Relaxed structures from a DFT study of B on S's site in free-standing monolayer 1T-SnS2

They can include metastable forms and reference structures, such as a clean host or a free molecule. Learned potentials proposed many of the starting structures, and made any amorphous part.

A slab (BS71Sn36, charge -1), relaxed in rev-vdW-DF2:
108
Lattice="22.0974 0 0 -11.0487 19.1369 0 0 0 19" pbc="T T F"
S 2.015 0.696 7.774
S 3.609 4.21 7.814
S -0.231 4.586 7.775
S 5.621 1.001 7.931
S 1.837 7.557 7.932
S 9.263 1.05 8.035
S 20.454 1.176 8.039
S 7.339 4.229 7.975
S 5.49 7.431 7.976
S 9.194 7.435 8.045
S 3.699 10.687 8.036
S 12.945 1.077 8.093
S 16.648 1.134 8.149
S 11.047 4.25 8.067
S 14.753 4.274 8.147
S 12.881 7.441 8.114
S 16.544 7.458 8.146
S -1.959 7.558 8.087
S 7.362 10.632 8.069
S 11.043 10.625 8.115
S 14.722 10.626 8.126
S -3.702 10.669 8.117
S -0.016 10.687 8.059
S -5.502 13.786 8.118
S -1.827 13.83 8.095
S 9.237 13.829 8.149
S 12.889 13.789 8.147
S 1.873 13.855 8.076
S 5.564 13.862 8.095
S -7.325 16.85 8.088
S -3.644 16.969 8.059
S 0.045 17.02 8.076
S 3.738 17.042 8.093
S 7.465 17.039 8.15
S 18.473 4.271 8.3
S 11.094 17.054 8.303
Sn 1.555 3.022 8.945
B -0.478 1.849 9.323
Sn 5.401 3.138 9.382
Sn 3.577 6.298 9.382
Sn 0.001 6.438 9.38
Sn -7.315 19.109 9.38
Sn 9.156 3.178 9.505
Sn 7.298 6.34 9.462
Sn 5.489 9.53 9.506
Sn 1.851 9.594 9.496
Sn -3.656 19.132 9.495
Sn 11.085 0.012 9.554
Sn 14.8 0.027 9.589
Sn 18.562 0.086 9.602
Sn 12.876 3.197 9.58
Sn 11.009 6.366 9.556
Sn 14.706 6.39 9.633
Sn 9.176 9.54 9.556
Sn -5.537 9.594 9.616
Sn -1.844 9.613 9.581
Sn 12.867 9.555 9.606
Sn -7.35 12.735 9.617
Sn 7.365 12.742 9.582
Sn 11.045 12.731 9.635
Sn -3.67 12.765 9.602
Sn 0.026 12.781 9.559
Sn 3.712 12.783 9.555
Sn -5.488 15.923 9.582
Sn -1.809 15.959 9.558
Sn 1.886 15.974 9.565
Sn 5.582 15.993 9.589
Sn 16.57 3.221 9.687
Sn -3.718 6.47 9.663
Sn -9.147 15.872 9.665
Sn 9.233 15.929 9.688
Sn -1.895 3.47 9.996
Sn -10.834 18.95 10.002
S 3.484 2.104 10.751
S 1.722 5.156 10.751
S 7.281 2.137 10.941
S 5.419 5.255 10.879
S 3.649 8.427 10.942
S 11.006 2.136 11.029
S 9.132 5.297 10.989
S 7.312 8.45 10.989
S 0.034 8.515 10.972
S 1.868 11.705 11.022
S 5.512 11.653 11.03
S 0.036 14.905 11.046
S -5.499 18.099 10.972
S -1.819 18.092 11.022
S 1.878 18.094 11.05
S 14.694 2.145 11.098
S 12.834 5.317 11.074
S 11.001 8.478 11.058
S 14.701 8.519 11.102
S -3.713 8.588 11.119
S 9.181 11.646 11.075
S -5.517 11.699 11.107
S -1.812 11.723 11.073
S 12.887 11.661 11.103
S -7.309 14.817 11.12
S 7.364 14.843 11.1
S -3.644 14.896 11.073
S 3.718 14.906 11.051
S 5.601 18.118 11.058
S 18.333 2.131 11.224
S 16.536 5.37 11.151
S -1.824 5.635 11.21
S 11.077 14.825 11.153
S -8.921 17.928 11.212
S 9.169 18.001 11.226
